Relaxed structures from a DFT study of the gas-phase silylation Rh(hfac)(CO)2 + Si2H6 → Rh(SiH3)(CO)2 + SiH3OC(CF3)(CHC(CF3)(O)); hfac: hexafluoroacetylacetonate

They can include metastable forms and fragments. Learned potentials proposed many of the starting structures.

A free molecule (5 C, 6 F, 4 H, 2 O and 1 Si atoms, singlet), relaxed in ωB97X-D3(BJ):
18
pbc="F F F"
O 0.229 -1.675 -0.919
C -0.765 -1.152 -0.465
C -0.841 0.189 0.112
H -1.796 0.541 0.503
C 0.209 1.04 0.11
O 1.436 0.822 -0.325
Si 2.526 -0.447 -0.065
H 2.81 -1.153 -1.325
H 2.025 -1.306 1.028
H 3.744 0.264 0.388
C 0.055 2.477 0.62
F -1.182 2.725 1.072
F 0.324 3.351 -0.361
F 0.919 2.701 1.625
C -2.111 -1.929 -0.499
F -2.592 -2.065 0.752
F -1.969 -3.137 -1.034
F -3.022 -1.244 -1.216

An intermediate (7 C, 6 F, 7 H, 4 O, 1 Rh and 2 Si atoms, singlet), relaxed in ωB97X-D3(BJ):
27
pbc="F F F"
Rh -0.268 0.906 -1.042
C -0.558 1.015 -2.861
O -0.743 1.073 -3.982
C 1.199 2.422 -0.864
O 1.9 3.301 -0.788
O 1.251 -0.691 -1.106
C 1.609 -1.347 -0.11
C 1.236 -1.18 1.241
H 1.659 -1.854 1.98
C 0.35 -0.198 1.678
O -0.275 0.683 1.023
C 0.035 -0.11 3.19
F -1.281 -0.268 3.396
F 0.391 1.096 3.661
F 0.68 -1.039 3.912
C 2.609 -2.481 -0.457
F 2.067 -3.311 -1.36
F 2.966 -3.21 0.613
F 3.725 -1.955 -0.987
Si -2.044 -0.63 -0.996
H -2.676 -0.902 -2.313
H -3.104 -0.183 -0.056
H -1.449 -1.892 -0.478
Si -2.036 2.42 -0.861
H -2.421 2.504 0.568
H -3.23 2.063 -1.675
H -1.593 3.766 -1.325

An intermediate (7 C, 6 F, 7 H, 4 O, 1 Rh and 2 Si atoms, singlet), relaxed in ωB97X-D3(BJ):
27
pbc="F F F"
Rh -0.108 0.962 -1.05
C 0.033 1.154 -2.88
O 0.112 1.263 -4.01
C 0.946 2.699 -0.468
O 1.425 3.679 -0.184
O 1.63 -0.358 -0.736
C 1.768 -1.069 0.278
C 0.989 -1.094 1.456
H 1.261 -1.798 2.238
C -0.077 -0.228 1.693
O -0.581 0.658 0.948
C -0.792 -0.295 3.063
F -2.093 -0.566 2.889
F -0.689 0.889 3.689
F -0.28 -1.234 3.874
C 2.995 -2.014 0.197
F 2.947 -2.74 -0.928
F 3.07 -2.864 1.233
F 4.123 -1.284 0.179
Si -1.466 -0.883 -1.592
H -2.546 -0.603 -2.575
H -2.077 -1.382 -0.335
H -0.592 -1.943 -2.167
Si -2.156 2.068 -1.2
H -2.05 3.346 -0.444
H -3.223 1.242 -0.579
H -2.568 2.395 -2.591
